Crystal record: BaSr3Mg2Sb2As2 (Cm)

This crystal was modelled from Ba2MgP2 (Cmc21; itself a constructed crystal) by replacing 75% of the Ba by Sr in an ordered pattern, then replacing P by Sb, then replacing 50% of the Sb by As in an ordered pattern.

Method
Our DFT code relaxed the cell in r2SCAN, with our DFT code's soft PAW datasets, plane waves to 500 eV, Gaussian smearing of 0.02 eV. A copy was also relaxed with the hybrid HSE06 (our DFT code) and PBEsol (our DFT code).

Computing times, on virtual CPUs of a shared AMD EPYC server
Method | k-points | One run
r2SCAN (our DFT code) | 5×3×5 | 1.7 min on 1 CPU
PBEsol (our DFT code) | 5×3×5 | 61 s on 1 CPU
MS1 (VASP) | 5×3×5 | not given
r2SCAN+SOC (our DFT code) | 5×3×5 | 2.1 min on 2 CPUs
HISS (our DFT code) | 4×2×4 | 92 s on 2 CPUs
HSE06 (our DFT code) | 4×2×4 | 87 s on 2 CPUs
One run is the wall time to compute the 10-atom cell from scratch, at fixed geometry with those k-points, plus any analysis of its bands, orbitals and charges, which differs between methods. Semilocal runs correct the energies, forces and stresses of HISS (our DFT code) and HSE06 (our DFT code) for a coarse k-mesh, and a single run's time leaves them out.

Spin-orbit coupling is left out of the properties listed below, though the crystal holds Sb. The HSE06 k-mesh is coarse, which can put its gap about 0.05 eV off.

Structure
The crystal is monoclinic (Cm). Its primitive cell in extended XYZ format, in Å:
10
Lattice="4.5889 0 0 0 0.0528 8.3329 2.2944 -8.5483 -0.0559" pbc="T T T"
Mg 2.294 -1.627 5.361
Mg 4.589 -6.851 1.17
As 2.294 -5.607 1.804
As 4.589 -2.916 5.973
Sb 2.294 -1.076 2.511
Sb 4.589 -7.358 6.496
Sr 2.294 -7.784 4.036
Sr 2.294 -4.895 7.047
Sr 4.589 -3.623 2.947
Ba 4.589 -0.715 8.274

Properties
Property | Method and value
Band gap (eV) | r2SCAN gives 1.15, HSE06 gives 1.32, PBEsol gives 0.75
Formation energy (eV/atom) | r2SCAN gives −1.195, HSE06 gives −1.135, PBEsol gives −1.001
Volume per atom (Å³) | r2SCAN gives 32.69, HSE06 gives 32.58, PBEsol gives 31.57
Bulk modulus (GPa) | HSE06 gives 37, PBEsol gives 38
Harmonic-mean electron mass (m_e) | HSE06 gives 0.192

In r2SCAN the valence edge is mainly Sb p. LDA in the program VASP disagrees on the harmonic-mean electron mass, giving 0.327 m_e.

Stability
At 0 K, r2SCAN finds no imaginary vibration at the zone centre.